Relaxed structures: Pnma Ni2Si(001) on Pmmn Ag3Sn(001)

5 cells of Ni2Si(001) on 3 of Ag3Sn(001), with [100] along [100]; the film is strained by −2.3% and −3.0% in the plane and +2.5% along its normal. The learned potential PET-MAD placed the film on the substrate, for up to three pairs of terminations. DFT then relaxed up to 6 Å on each side of the interface, with the rest of the substrate held and the rest of the film rigid, and the same atoms of each slab alone.

The strained slab of Pnma Ni2Si(001) alone (80 Ni and 40 Si atoms), relaxed in r2SCAN+rVV10:
120
Lattice="4.7635 0 0 0 18.0646 0 0 0 26.88" pbc="T T F"
Ni 1.883 0.658 6.689
Ni 1.883 4.271 6.689
Ni 1.883 7.884 6.689
Ni 1.883 11.497 6.689
Ni 1.883 15.11 6.689
Si 3.091 2.465 7.175
Si 3.091 6.077 7.176
Si 3.091 9.69 7.175
Si 3.091 13.303 7.175
Si 3.091 16.916 7.175
Ni 0.562 2.464 7.632
Ni 0.562 6.077 7.632
Ni 0.562 9.69 7.632
Ni 0.562 13.303 7.632
Ni 0.562 16.916 7.632
Ni 3.781 0.658 8.438
Ni 3.781 4.271 8.438
Ni 3.781 7.884 8.438
Ni 3.781 11.497 8.438
Ni 3.781 15.11 8.438
Si 1.251 0.658 8.86
Si 1.251 4.271 8.86
Si 1.251 7.884 8.86
Si 1.251 11.497 8.86
Si 1.251 15.11 8.86
Ni 2.463 2.464 9.583
Ni 2.463 6.077 9.583
Ni 2.463 9.69 9.583
Ni 2.463 13.303 9.583
Ni 2.463 16.916 9.583
Ni 0.07 2.464 10.115
Ni 0.07 6.077 10.115
Ni 0.07 9.69 10.115
Ni 0.07 13.303 10.115
Ni 0.07 16.916 10.115
Si 3.626 0.658 10.798
Si 3.626 4.271 10.798
Si 3.626 7.883 10.798
Si 3.626 11.496 10.798
Si 3.626 15.109 10.798
Ni 1.375 0.658 11.21
Ni 1.375 4.271 11.21
Ni 1.375 7.884 11.21
Ni 1.375 11.497 11.21
Ni 1.375 15.11 11.21
Ni 3.003 2.464 12.063
Ni 3.003 6.077 12.063
Ni 3.003 9.69 12.063
Ni 3.003 13.302 12.063
Ni 3.003 16.915 12.063
Si 0.744 2.465 12.459
Si 0.744 6.078 12.459
Si 0.744 9.691 12.459
Si 0.744 13.304 12.459
Si 0.744 16.916 12.459
Ni 4.329 0.655 13.161
Ni 4.329 4.268 13.161
Ni 4.329 7.881 13.161
Ni 4.329 11.493 13.161
Ni 4.329 15.106 13.161
Ni 1.946 0.657 13.714
Ni 1.946 4.27 13.714
Ni 1.946 7.883 13.714
Ni 1.946 11.495 13.714
Ni 1.946 15.108 13.714
Si 3.124 2.466 14.417
Si 3.124 6.079 14.417
Si 3.124 9.692 14.417
Si 3.124 13.305 14.417
Si 3.124 16.918 14.417
Ni 0.622 2.453 14.802
Ni 0.622 6.066 14.802
Ni 0.622 9.679 14.802
Ni 0.622 13.292 14.802
Ni 0.622 16.905 14.802
Ni 3.792 0.654 15.652
Ni 3.792 4.267 15.652
Ni 3.792 7.88 15.652
Ni 3.792 11.493 15.652
Ni 3.792 15.106 15.652
Si 1.299 0.65 16.04
Si 1.299 4.263 16.04
Si 1.299 7.876 16.04
Si 1.299 11.489 16.04
Si 1.299 15.102 16.04
Ni 2.479 2.459 16.744
Ni 2.479 6.072 16.744
Ni 2.479 9.685 16.744
Ni 2.479 13.298 16.744
Ni 2.479 16.911 16.744
Ni 0.102 2.457 17.243
Ni 0.102 6.07 17.243
Ni 0.102 9.683 17.243
Ni 0.102 13.296 17.243
Ni 0.102 16.909 17.243
Si 3.676 0.652 17.991
Si 3.676 4.265 17.991
Si 3.676 7.878 17.991
Si 3.676 11.491 17.991
Si 3.676 15.104 17.991
Ni 1.434 0.651 18.396
Ni 1.434 4.264 18.396
Ni 1.434 7.877 18.396
Ni 1.434 11.49 18.396
Ni 1.434 15.103 18.396
Ni 2.975 2.458 19.216
Ni 2.975 6.071 19.216
Ni 2.975 9.684 19.216
Ni 2.975 13.297 19.216
Ni 2.975 16.91 19.216
Si 0.707 2.459 19.603
Si 0.707 6.072 19.603
Si 0.707 9.685 19.603
Si 0.707 13.297 19.603
Si 0.707 16.91 19.603
Ni 4.312 0.652 20.165
Ni 4.312 4.265 20.165
Ni 4.312 7.878 20.165
Ni 4.312 11.491 20.165
Ni 4.312 15.104 20.165

The interface (54 Ag, 80 Ni, 40 Si and 18 Sn atoms), relaxed in r2SCAN+rVV10:
192
Lattice="4.7635 0 0 0 18.0646 0 0 0 43.2" pbc="T T F"
Sn 2.383 0.001 7.279
Sn 2.383 6.023 7.279
Sn 2.383 12.044 7.279
Ag 2.384 3.011 7.511
Ag 2.384 9.032 7.511
Ag 2.384 15.054 7.511
Ag 0.004 1.472 8.154
Ag 0.002 4.548 8.158
Ag 0.004 7.494 8.154
Ag 0.002 10.569 8.158
Ag 0.004 13.515 8.154
Ag 0.002 16.591 8.158
Ag 2.383 1.474 9.906
Ag 2.382 4.544 9.908
Ag 2.383 7.495 9.906
Ag 2.382 10.565 9.908
Ag 2.383 13.517 9.906
Ag 2.382 16.587 9.908
Ag 4.762 -0.001 10.708
Ag 4.762 6.021 10.708
Ag 4.762 12.042 10.708
Sn 0 3.009 10.764
Sn 0 9.031 10.764
Sn 0 15.052 10.764
Sn 2.382 0 12.489
Ag 2.382 3.011 12.514
Sn 2.382 6.021 12.489
Ag 2.382 9.032 12.514
Sn 2.382 12.043 12.489
Ag 2.382 15.054 12.514
Ag 0 1.505 13.36
Ag 0 4.517 13.36
Ag 0 7.526 13.36
Ag 0 10.538 13.36
Ag 0 13.548 13.36
Ag 0 16.56 13.36
Ag 2.382 1.506 15.045
Ag 2.382 4.516 15.045
Ag 2.382 7.528 15.045
Ag 2.382 10.537 15.045
Ag 2.382 13.549 15.045
Ag 2.382 16.559 15.045
Ag 0 0 15.891
Sn 0 3.011 15.916
Ag 0 6.021 15.891
Sn 0 9.032 15.916
Ag 0 12.043 15.891
Sn 0 15.054 15.916
Ag 2.4 3.014 17.634
Sn 2.394 6.045 17.633
Ag 2.396 9.09 17.713
Sn 2.399 18.012 17.686
Sn 2.35 12.061 17.789
Ag 2.361 15.037 17.785
Ag 4.762 4.563 18.262
Ag 0.047 1.433 18.398
Ag 0.028 7.613 18.415
Ag 4.748 10.569 18.61
Ag 4.745 16.532 18.593
Ag 4.718 13.55 18.671
Ag 2.47 1.686 20.22
Ag 2.409 7.33 20.182
Ag 2.323 10.393 20.375
Ag 2.276 13.515 20.397
Ag 2.271 16.815 20.354
Sn 0.119 3.179 20.605
Ag 0.116 5.887 20.666
Ag 0.052 0.396 21.026
Sn 4.677 8.677 21.1
Ag 4.724 11.922 21.108
Sn 4.517 15.295 21.164
Ag 2.494 4.585 21.442
Ni 3.61 2.556 22.681
Ni 3.548 6.641 22.719
Ni 3.598 10.173 22.772
Ni 3.591 13.567 22.767
Ni 3.545 17.168 22.765
Si 1.33 6.479 23.043
Si 1.38 13.585 22.997
Si 1.351 17.218 23.009
Si 1.387 2.718 23.124
Si 1.405 10.135 23.055
Ni 0.137 4.599 23.682
Ni 0.182 0.914 23.835
Ni 0.198 8.322 23.798
Ni 0.208 15.397 23.806
Ni 0.218 11.863 23.895
Ni 2.515 4.61 24.237
Ni 2.563 15.417 24.239
Ni 2.54 0.957 24.285
Ni 2.548 8.278 24.28
Ni 2.571 11.853 24.305
Si 3.758 2.8 24.96
Si 3.767 6.425 24.959
Si 3.781 10.049 25.05
Si 3.786 13.649 25.046
Si 3.776 17.222 25.027
Ni 1.259 2.797 25.433
Ni 1.265 6.428 25.397
Ni 1.287 10.043 25.439
Ni 1.305 13.651 25.419
Ni 1.289 17.227 25.41
Ni 4.4 4.613 26.212
Ni 4.401 0.997 26.261
Ni 4.409 8.215 26.257
Ni 4.429 11.845 26.301
Ni 4.437 15.444 26.277
Si 1.894 4.617 26.636
Si 1.894 0.989 26.655
Si 1.901 8.218 26.655
Si 1.915 11.844 26.668
Si 1.924 15.448 26.657
Ni 3.09 2.812 27.33
Ni 3.095 6.409 27.333
Ni 3.097 17.255 27.349
Ni 3.092 10.024 27.355
Ni 3.099 13.65 27.359
Ni 0.705 2.808 27.908
Ni 0.711 6.414 27.902
Ni 0.708 10.027 27.919
Ni 0.716 13.644 27.919
Ni 0.713 17.261 27.912
Si 4.287 0.994 28.613
Si 4.287 4.607 28.613
Si 4.287 8.22 28.613
Si 4.287 11.833 28.613
Si 4.287 15.446 28.613
Ni 2.025 1.007 28.998
Ni 2.025 4.62 28.998
Ni 2.025 8.232 28.998
Ni 2.025 11.845 28.998
Ni 2.025 15.458 28.998
Ni 3.626 2.813 29.854
Ni 3.626 6.426 29.854
Ni 3.626 10.039 29.854
Ni 3.626 13.652 29.854
Ni 3.626 17.265 29.854
Si 1.365 2.827 30.24
Si 1.365 6.44 30.24
Si 1.365 10.052 30.24
Si 1.365 13.665 30.24
Si 1.365 17.278 30.24
Ni 0.186 1.016 30.942
Ni 0.186 4.629 30.942
Ni 0.186 8.242 30.942
Ni 0.186 11.855 30.942
Ni 0.186 15.468 30.942
Ni 2.573 1.017 31.459
Ni 2.573 4.63 31.459
Ni 2.573 8.243 31.459
Ni 2.573 11.856 31.459
Ni 2.573 15.469 31.459
Si 3.731 2.823 32.212
Si 3.731 6.436 32.212
Si 3.731 10.049 32.212
Si 3.731 13.662 32.212
Si 3.731 17.275 32.212
Ni 1.249 2.824 32.549
Ni 1.249 6.437 32.549
Ni 1.249 10.05 32.549
Ni 1.249 13.663 32.549
Ni 1.249 17.276 32.549
Ni 4.412 1.017 33.417
Ni 4.412 4.63 33.417
Ni 4.412 8.243 33.417
Ni 4.412 11.856 33.417
Ni 4.412 15.469 33.417
Si 1.976 1.017 33.764
Si 1.976 4.63 33.764
Si 1.976 8.243 33.764
Si 1.976 11.856 33.764
Si 1.976 15.469 33.764
Ni 3.147 2.824 34.671
Ni 3.147 6.437 34.671
Ni 3.147 10.05 34.671
Ni 3.147 13.662 34.671
Ni 3.147 17.276 34.671
Ni 0.744 2.824 34.976
Ni 0.744 6.437 34.976
Ni 0.744 10.05 34.976
Ni 0.744 13.663 34.976
Ni 0.744 17.276 34.976
Si 4.339 1.017 35.772
Si 4.339 4.63 35.772
Si 4.339 8.243 35.772
Si 4.339 11.856 35.772
Si 4.339 15.469 35.772
Ni 2.03 1.018 35.981
Ni 2.03 4.631 35.981
Ni 2.03 8.244 35.981
Ni 2.03 11.857 35.981
Ni 2.03 15.469 35.981

The strained slab of Pnma Ni2Si(001) alone (80 Ni and 40 Si atoms), relaxed in r2SCAN+rVV10:
120
Lattice="4.7635 0 0 0 18.0646 0 0 0 26.88" pbc="T T F"
Ni 3.643 2.81 6.844
Ni 3.643 6.423 6.844
Ni 3.643 10.037 6.844
Ni 3.643 13.648 6.844
Ni 3.643 17.263 6.844
Si 1.349 2.811 7.054
Si 1.348 6.423 7.054
Si 1.349 10.037 7.054
Si 1.349 13.649 7.054
Si 1.348 17.262 7.054
Ni 0.176 1.004 7.839
Ni 0.175 4.617 7.839
Ni 0.175 8.23 7.839
Ni 0.176 11.843 7.839
Ni 0.175 15.456 7.839
Ni 2.535 4.617 8.149
Ni 2.534 8.23 8.148
Ni 2.534 15.456 8.148
Ni 2.535 1.004 8.15
Ni 2.536 11.843 8.152
Si 3.758 2.811 9.06
Si 3.758 6.424 9.06
Si 3.758 10.035 9.06
Si 3.758 13.65 9.06
Si 3.758 17.262 9.06
Ni 1.312 2.811 9.426
Ni 1.312 6.424 9.426
Ni 1.312 10.036 9.426
Ni 1.312 13.65 9.426
Ni 1.312 17.262 9.426
Ni 4.457 1.004 10.284
Ni 4.457 4.617 10.284
Ni 4.457 8.229 10.284
Ni 4.457 11.842 10.283
Ni 4.457 15.456 10.284
Si 1.951 1.004 10.656
Si 1.951 4.617 10.656
Si 1.951 8.23 10.656
Si 1.95 11.843 10.656
Si 1.951 15.456 10.656
Ni 3.127 2.811 11.361
Ni 3.127 6.424 11.361
Ni 3.127 10.037 11.361
Ni 3.127 13.65 11.361
Ni 3.127 17.263 11.361
Ni 0.746 2.811 11.924
Ni 0.746 6.423 11.924
Ni 0.746 10.036 11.924
Ni 0.746 13.649 11.924
Ni 0.746 17.262 11.924
Si 4.323 1 12.629
Si 4.323 4.613 12.629
Si 4.323 8.226 12.629
Si 4.323 11.839 12.629
Si 4.323 15.452 12.629
Ni 2.061 1.012 13.014
Ni 2.061 4.625 13.014
Ni 2.061 8.238 13.014
Ni 2.061 11.851 13.014
Ni 2.061 15.464 13.014
Ni 3.663 2.819 13.87
Ni 3.663 6.432 13.87
Ni 3.663 10.045 13.87
Ni 3.663 13.658 13.87
Ni 3.663 17.271 13.87
Si 1.402 2.832 14.256
Si 1.402 6.445 14.256
Si 1.402 10.058 14.256
Si 1.402 13.671 14.256
Si 1.402 17.284 14.256
Ni 0.223 1.022 14.959
Ni 0.223 4.635 14.959
Ni 0.223 8.248 14.959
Ni 0.223 11.861 14.959
Ni 0.223 15.474 14.959
Ni 2.61 1.023 15.475
Ni 2.61 4.636 15.475
Ni 2.61 8.248 15.475
Ni 2.61 11.861 15.475
Ni 2.61 15.474 15.475
Si 3.767 2.829 16.228
Si 3.767 6.442 16.228
Si 3.767 10.055 16.228
Si 3.767 13.668 16.228
Si 3.767 17.281 16.228
Ni 1.286 2.83 16.565
Ni 1.286 6.443 16.565
Ni 1.286 10.056 16.565
Ni 1.286 13.668 16.565
Ni 1.286 17.281 16.565
Ni 4.449 1.022 17.433
Ni 4.449 4.635 17.433
Ni 4.449 8.248 17.433
Ni 4.449 11.861 17.433
Ni 4.449 15.474 17.433
Si 2.013 1.023 17.78
Si 2.013 4.636 17.78
Si 2.013 8.249 17.78
Si 2.013 11.862 17.78
Si 2.013 15.475 17.78
Ni 3.184 2.83 18.687
Ni 3.184 6.442 18.687
Ni 3.184 10.055 18.687
Ni 3.184 13.668 18.687
Ni 3.184 17.281 18.687
Ni 0.781 2.83 18.992
Ni 0.781 6.443 18.992
Ni 0.781 10.055 18.992
Ni 0.781 13.668 18.992
Ni 0.781 17.281 18.992
Si 4.376 1.023 19.788
Si 4.376 4.636 19.788
Si 4.376 8.249 19.788
Si 4.376 11.862 19.788
Si 4.376 15.475 19.788
Ni 2.066 1.024 19.997
Ni 2.066 4.636 19.997
Ni 2.066 8.249 19.997
Ni 2.066 11.862 19.997
Ni 2.066 15.475 19.997

The interface (54 Ag, 80 Ni, 40 Si and 18 Sn atoms), relaxed in r2SCAN+rVV10:
192
Lattice="4.7635 0 0 0 18.0646 0 0 0 43.2" pbc="T T F"
Sn 2.383 0.001 7.252
Sn 2.383 6.023 7.252
Sn 2.383 12.044 7.252
Ag 2.384 3.011 7.485
Ag 2.384 9.032 7.485
Ag 2.384 15.054 7.485
Ag 0.004 1.472 8.127
Ag 0.002 4.548 8.131
Ag 0.004 7.494 8.127
Ag 0.002 10.569 8.131
Ag 0.004 13.515 8.127
Ag 0.002 16.591 8.131
Ag 2.383 1.474 9.879
Ag 2.382 4.544 9.882
Ag 2.383 7.495 9.879
Ag 2.382 10.565 9.882
Ag 2.383 13.517 9.879
Ag 2.382 16.587 9.882
Ag 4.762 -0.001 10.681
Sn 0 3.009 10.737
Ag 4.762 6.021 10.681
Sn 0 9.031 10.737
Ag 4.762 12.042 10.681
Sn 0 15.052 10.737
Sn 2.382 0 12.462
Ag 2.382 3.011 12.487
Sn 2.382 6.021 12.462
Ag 2.382 9.032 12.487
Sn 2.382 12.043 12.462
Ag 2.382 15.054 12.487
Ag 0 1.505 13.333
Ag 0 4.517 13.333
Ag 0 7.526 13.333
Ag 0 10.538 13.333
Ag 0 13.548 13.333
Ag 0 16.56 13.333
Ag 2.382 1.506 15.018
Ag 2.382 4.516 15.018
Ag 2.382 7.528 15.018
Ag 2.382 10.537 15.018
Ag 2.382 13.549 15.018
Ag 2.382 16.559 15.018
Ag 0 0 15.864
Sn 0 3.011 15.889
Ag 0 6.021 15.864
Sn 0 9.032 15.889
Ag 0 12.043 15.864
Sn 0 15.054 15.889
Ag 2.357 3.095 17.576
Sn 2.356 17.953 17.567
Sn 2.362 6.128 17.659
Ag 2.369 14.966 17.701
Ag 2.375 9.082 17.77
Sn 2.389 12.026 17.779
Ag 4.703 1.465 18.246
Ag 4.727 4.644 18.398
Ag 4.731 16.46 18.404
Ag 4.743 7.598 18.553
Ag 0.008 10.559 18.65
Ag 0.001 13.502 18.589
Ag 2.241 1.48 19.976
Ag 2.27 4.389 20.239
Ag 2.314 7.293 20.347
Ag 2.266 16.728 20.255
Ag 2.395 10.612 20.385
Ag 2.385 13.684 20.363
Sn 4.58 2.902 20.632
Ag 4.619 0.15 20.679
Ag 4.661 5.699 21.014
Sn 4.592 8.836 21.15
Sn 4.612 15.402 21.072
Ag 4.752 12.196 21.161
Si 1.378 6.901 22.729
Si 1.392 10.564 22.741
Si 1.353 17.714 22.682
Si 1.355 3.335 22.764
Si 1.411 13.944 22.752
Ni 3.665 3.32 23.005
Ni 3.655 6.977 23.012
Ni 3.675 10.494 22.978
Ni 3.683 14.031 23.009
Ni 3.652 17.646 23.013
Ni 0.511 1.464 23.808
Ni 0.516 5.126 23.85
Ni 0.549 8.725 23.825
Ni 0.564 15.844 23.772
Ni 0.505 12.266 23.92
Si 3.018 1.451 24.177
Si 3.033 5.121 24.241
Si 3.07 8.723 24.299
Si 3.033 12.27 24.288
Si 3.079 15.866 24.272
Ni 1.875 17.688 24.924
Ni 1.893 3.278 24.968
Ni 1.877 6.919 24.976
Ni 1.869 10.483 25.005
Ni 1.884 14.09 24.996
Ni 4.277 3.271 25.486
Ni 4.263 6.89 25.52
Ni 4.253 10.49 25.535
Ni 4.265 14.097 25.528
Ni 4.27 17.71 25.482
Si 0.702 1.456 26.17
Si 0.7 5.076 26.199
Si 0.692 8.688 26.211
Si 0.696 12.296 26.242
Si 0.701 15.91 26.173
Ni 2.959 1.456 26.571
Ni 2.957 5.072 26.6
Ni 2.947 8.687 26.63
Ni 2.948 12.296 26.626
Ni 2.957 15.914 26.611
Ni 1.318 3.259 27.449
Ni 1.321 17.72 27.436
Ni 1.323 6.875 27.459
Ni 1.322 10.486 27.476
Ni 1.321 14.117 27.466
Si 3.576 3.26 27.841
Si 3.579 17.724 27.844
Si 3.576 6.875 27.857
Si 3.574 10.491 27.867
Si 3.574 14.108 27.859
Ni 0.006 1.46 28.551
Ni 0.006 5.073 28.551
Ni 0.006 8.686 28.551
Ni 0.006 12.299 28.551
Ni 0.006 15.912 28.551
Ni 2.388 1.459 29.101
Ni 2.388 5.072 29.101
Ni 2.388 8.684 29.101
Ni 2.388 12.297 29.101
Ni 2.388 15.91 29.101
Si 1.209 3.261 29.806
Si 1.209 6.874 29.806
Si 1.209 10.487 29.806
Si 1.209 14.1 29.806
Si 1.209 17.713 29.806
Ni 3.71 3.274 30.192
Ni 3.71 6.887 30.192
Ni 3.71 10.5 30.192
Ni 3.71 14.113 30.192
Ni 3.71 17.726 30.192
Ni 0.53 1.46 31.037
Ni 0.53 5.073 31.037
Ni 0.53 8.686 31.037
Ni 0.53 12.299 31.037
Ni 0.53 15.912 31.037
Si 3.022 1.465 31.412
Si 3.022 5.078 31.412
Si 3.022 8.691 31.412
Si 3.022 12.304 31.412
Si 3.022 15.917 31.412
Ni 1.835 3.27 32.137
Ni 1.835 6.883 32.137
Ni 1.835 10.496 32.137
Ni 1.835 14.109 32.137
Ni 1.835 17.722 32.137
Ni 4.22 3.27 32.66
Ni 4.22 6.883 32.66
Ni 4.22 10.496 32.66
Ni 4.22 14.108 32.66
Ni 4.22 17.721 32.66
Si 0.634 1.464 33.373
Si 0.634 5.077 33.373
Si 0.634 8.69 33.373
Si 0.634 12.303 33.373
Si 0.634 15.916 33.373
Ni 2.892 1.463 33.701
Ni 2.892 5.076 33.701
Ni 2.892 8.689 33.701
Ni 2.892 12.302 33.701
Ni 2.892 15.915 33.701
Ni 1.266 3.271 34.616
Ni 1.266 6.884 34.616
Ni 1.266 10.497 34.616
Ni 1.266 14.11 34.616
Ni 1.266 17.723 34.616
Si 3.475 3.272 35.188
Si 3.475 6.885 35.188
Si 3.475 10.498 35.188
Si 3.475 14.111 35.188
Si 3.475 17.723 35.188
Ni 4.718 1.465 35.574
Ni 4.718 5.077 35.574
Ni 4.718 8.69 35.574
Ni 4.718 12.303 35.574
Ni 4.718 15.916 35.574
Ni 2.287 1.466 36.007
Ni 2.287 5.079 36.007
Ni 2.287 8.692 36.007
Ni 2.287 12.305 36.007
Ni 2.287 15.918 36.007

The strained slab of Pnma Ni2Si(001) alone (80 Ni and 40 Si atoms), relaxed in r2SCAN+rVV10:
120
Lattice="4.7635 0 0 0 18.0646 0 0 0 26.88" pbc="T T F"
Si 1.335 3.261 6.745
Si 1.335 6.874 6.745
Si 1.336 10.487 6.745
Si 1.336 14.1 6.745
Si 1.335 17.713 6.745
Ni 3.699 3.261 7.064
Ni 3.699 6.874 7.064
Ni 3.699 10.487 7.063
Ni 3.699 14.1 7.063
Ni 3.699 17.713 7.064
Ni 0.498 1.455 7.903
Ni 0.498 5.068 7.903
Ni 0.498 8.681 7.903
Ni 0.498 12.293 7.904
Ni 0.498 15.906 7.903
Si 2.984 1.455 8.199
Si 2.984 5.068 8.199
Si 2.984 8.681 8.199
Si 2.984 12.293 8.198
Si 2.984 15.906 8.199
Ni 1.857 3.261 9.034
Ni 1.857 6.874 9.034
Ni 1.857 10.487 9.034
Ni 1.857 14.1 9.034
Ni 1.857 17.713 9.033
Ni 4.248 3.261 9.541
Ni 4.249 6.874 9.541
Ni 4.248 10.487 9.54
Ni 4.248 14.1 9.54
Ni 4.249 17.713 9.541
Si 0.679 1.454 10.246
Si 0.679 5.068 10.246
Si 0.679 8.68 10.246
Si 0.679 12.293 10.247
Si 0.679 15.906 10.246
Ni 2.944 1.454 10.61
Ni 2.944 5.068 10.61
Ni 2.944 8.681 10.61
Ni 2.944 12.293 10.61
Ni 2.944 15.906 10.61
Ni 1.316 3.261 11.5
Ni 1.316 6.874 11.5
Ni 1.316 10.487 11.5
Ni 1.316 14.1 11.5
Ni 1.316 17.712 11.5
Si 3.565 3.261 11.877
Si 3.565 6.874 11.877
Si 3.565 10.487 11.877
Si 3.565 14.1 11.877
Si 3.565 17.713 11.877
Ni 4.755 1.455 12.586
Ni 4.755 5.068 12.586
Ni 4.755 8.681 12.586
Ni 4.755 12.294 12.586
Ni 4.755 15.907 12.586
Ni 2.374 1.454 13.136
Ni 2.374 5.067 13.136
Ni 2.374 8.68 13.136
Ni 2.374 12.293 13.136
Ni 2.374 15.906 13.136
Si 1.195 3.257 13.841
Si 1.195 6.87 13.841
Si 1.195 10.483 13.841
Si 1.195 14.096 13.841
Si 1.195 17.709 13.841
Ni 3.696 3.269 14.226
Ni 3.696 6.882 14.226
Ni 3.696 10.495 14.226
Ni 3.696 14.108 14.226
Ni 3.696 17.721 14.226
Ni 0.516 1.456 15.072
Ni 0.516 5.068 15.072
Ni 0.516 8.681 15.072
Ni 0.516 12.294 15.072
Ni 0.516 15.907 15.072
Si 3.008 1.461 15.446
Si 3.008 5.074 15.446
Si 3.008 8.687 15.446
Si 3.008 12.3 15.446
Si 3.008 15.912 15.446
Ni 1.821 3.265 16.172
Ni 1.821 6.878 16.172
Ni 1.821 10.491 16.172
Ni 1.821 14.104 16.172
Ni 1.821 17.717 16.172
Ni 4.205 3.265 16.695
Ni 4.205 6.878 16.695
Ni 4.205 10.491 16.695
Ni 4.205 14.104 16.695
Ni 4.205 17.717 16.695
Si 0.62 1.459 17.407
Si 0.62 5.072 17.407
Si 0.62 8.685 17.407
Si 0.62 12.298 17.407
Si 0.62 15.911 17.407
Ni 2.878 1.459 17.736
Ni 2.878 5.072 17.736
Ni 2.878 8.685 17.736
Ni 2.878 12.297 17.736
Ni 2.878 15.91 17.736
Ni 1.252 3.266 18.651
Ni 1.252 6.879 18.651
Ni 1.252 10.492 18.651
Ni 1.252 14.105 18.651
Ni 1.252 17.718 18.651
Si 3.461 3.267 19.223
Si 3.461 6.88 19.223
Si 3.461 10.493 19.223
Si 3.461 14.106 19.223
Si 3.461 17.719 19.223
Ni 4.704 1.46 19.608
Ni 4.704 5.073 19.608
Ni 4.704 8.686 19.608
Ni 4.704 12.299 19.608
Ni 4.704 15.912 19.608
Ni 2.273 1.461 20.042
Ni 2.273 5.074 20.042
Ni 2.273 8.687 20.042
Ni 2.273 12.3 20.042
Ni 2.273 15.913 20.042
